Relaxed surfaces of Ti2N (I41/amd)

Miller indices refer to the conventional cell with roughly a = 4.1 Å, c = 8.8 Å. A slab's termination, or an adsorbate's site, needn't be the most stable one. Unless it was free, the lattice is the bulk crystal's, which may come from another functional.

A (100) slab with C added as an adsorbate (CN20Ti40), relaxed in r2SCAN with the first 36 atoms held:
61
Lattice="8.2552 0 0 0 8.8564 0 0 0 22.9552" pbc="T T F"
N 3.096 1.117 5.987
N 7.223 1.117 5.987
N 1.032 7.739 5.987
N 5.16 7.739 5.987
Ti 1.032 0.906 6.221
Ti 5.16 0.906 6.221
Ti 3.096 3.156 6.178
Ti 7.223 3.156 6.178
Ti 1.032 5.701 6.178
Ti 5.16 5.701 6.178
Ti 3.096 7.951 6.221
Ti 7.223 7.951 6.221
Ti 1.032 3.48 8.137
Ti 5.16 3.48 8.137
Ti 3.096 5.377 8.137
Ti 7.223 5.377 8.137
Ti 3.096 1.242 8.169
Ti 7.223 1.242 8.169
N 3.096 3.307 8.18
N 7.223 3.307 8.18
N 1.032 5.549 8.18
N 5.16 5.549 8.18
Ti 1.032 7.615 8.169
Ti 5.16 7.615 8.169
Ti 1.032 0.944 10.228
Ti 5.16 0.944 10.228
N 3.096 1.108 10.228
N 7.223 1.108 10.228
Ti 3.096 3.147 10.228
Ti 7.223 3.147 10.228
Ti 1.032 5.709 10.228
Ti 5.16 5.709 10.228
N 1.032 7.749 10.228
N 5.16 7.749 10.228
Ti 3.096 7.912 10.228
Ti 7.223 7.912 10.228
Ti 3.096 1.248 12.292
Ti 7.223 1.242 12.288
N 3.096 3.326 12.287
N 7.223 3.312 12.287
Ti 1.023 3.468 12.297
Ti 5.168 3.468 12.297
Ti 3.096 5.393 12.349
Ti 7.223 5.374 12.326
N 1.027 5.545 12.292
N 5.165 5.545 12.292
Ti 1.007 7.613 12.277
Ti 5.184 7.613 12.277
Ti 1.067 0.896 14.225
Ti 5.125 0.896 14.225
Ti 7.223 7.963 14.246
Ti 7.223 3.122 14.287
Ti 3.096 3.232 14.289
Ti 1.086 5.716 14.321
Ti 5.105 5.716 14.321
Ti 3.096 7.81 14.254
N 1.006 7.734 14.444
N 5.185 7.734 14.444
N 3.096 1.107 14.473
N 7.223 1.112 14.465
C 3.096 5.504 14.521
